Relaxed structures from a DFT study of gaseous Ga(SiH3)2; name: bis(silyl)gallium

They can include metastable forms and fragments. An ion may have rearranged or come apart. Learned potentials proposed many of the starting structures.

The neutral form of Ga(SiH3)2 (1 Ga, 6 H and 2 Si atoms, doublet), relaxed in ωB97X-D3(BJ):
9
pbc="F F F"
Ga -0.61 -0.085 -0.95
Si 1.709 -0.751 -1.063
H 2.589 -0.083 -0.066
H 1.758 -2.218 -0.81
H 2.275 -0.504 -2.414
Si -1.737 0.747 1.016
H -1.715 2.234 0.939
H -1.11 0.345 2.304
H -3.158 0.315 1.043

The cation of Ga(SiH3)2 (1 Ga, 6 H and 2 Si atoms, charge +1, singlet), relaxed in ωB97X-D3(BJ):
9
pbc="F F F"
Ga 0 0 0.001
Si 1.992 -0.856 -1.055
H 3.11 -0.192 -0.355
H 1.943 -2.315 -0.839
H 1.87 -0.465 -2.474
Si -1.992 0.856 1.055
H -1.946 2.315 0.835
H -1.869 0.469 2.475
H -3.11 0.189 0.358

The anion of Ga(SiH3)2 (1 Ga, 6 H and 2 Si atoms, charge -1, singlet), relaxed in ωB97X-D3(BJ):
9
pbc="F F F"
Ga -1.085 -0.197 -1.667
Si 1.304 -0.506 -0.927
H 1.921 0.402 0.108
H 1.413 -1.868 -0.283
H 2.394 -0.566 -1.973
Si -1.43 0.482 0.734
H -1.026 1.932 0.861
H -0.658 -0.176 1.851
H -2.833 0.497 1.297
